CsRbVF2Br4 (I-4m2)

CsRbVF2Br4 was derived from Rb2VF2Br4 (I4/mmm; itself a constructed crystal) by replacing 50% of the Rb by Cs in an ordered pattern.

How was it computed?
HSE06: hybrid DFT (VASP), gave the structure
r2SCAN: meta-GGA DFT (VASP), relaxed for itself
MACE-MPA-0+D3(BJ): machine-learned potential, relaxed for itself

Computing times, on virtual CPUs of a shared Intel Xeon server
Method | k-points | One run
HSE06 (VASP) | 2×2×2 | 6 min on 8 CPUs
r2SCAN (VASP) | 5×5×5 | 4.3 min on 16 CPUs
TASK (VASP) | 5×5×5 | 32 min on 6 CPUs
MACE-MPA-0+D3(BJ) | n/a | under 1 s on 1 CPU
One run is the wall time to compute the 9-atom cell from scratch, at fixed geometry with those k-points, plus any analysis of its bands, orbitals and charges, which differs between methods. Semilocal runs correct the energies, forces and stresses of HSE06 (VASP) for a coarse k-mesh, and a single run's time leaves them out.

The formation energy's elemental references include the Br2 molecule. The HSE06 k-mesh is coarse, which can put its gap about 0.05 eV off. The spins were started parallel, and another order may lie lower.

What does the calculation predict?
Band gap (eV): HSE06 gives 2.58, r2SCAN gives 1.16
Formation energy (eV/atom): HSE06 gives −2.088, r2SCAN gives −2.171
Spin moment per atom (μB): HSE06 gives 0.11, r2SCAN gives 0.11
Volume per atom (Å³): HSE06 gives 32.99, r2SCAN gives 31.56, MACE-MPA-0+D3(BJ) gives 31.23

In HSE06 the conduction edge is mainly V d. PBEsol in the program GPAW disagrees on the band gap, giving 0.45 eV. PBEsol+DMFT in the program w2dynamics has no result, as its self-consistent loop didn't settle.

What is known of its stability?
At 0 K, MACE-MPA-0+D3(BJ) finds it unstable, with imaginary vibration at the zone centre (down to 31i cm⁻¹). Its HSE06 energy of mixing from Rb2VF2Br4 and Cs2VF2Br4 in the I4/mmm structure is +3 meV/atom.

Where are the atoms?
The crystal is tetragonal (I-4m2). Its primitive cell in fractional coordinates:
a, b, c = 7.381, 7.381, 7.381 Å; α, β, γ = 116.69°, 116.69°, 95.84°
F 0.1781 0.1781 0
F 0.8219 0.8219 0
V 0 0 0
Br 0.2302 0.2302 0.4604
Br 0.7698 0.7698 0.5396
Br 0.2302 0.7698 0
Br 0.7698 0.2302 0
Cs 0.75 0.25 0.5
Rb 0.25 0.75 0.5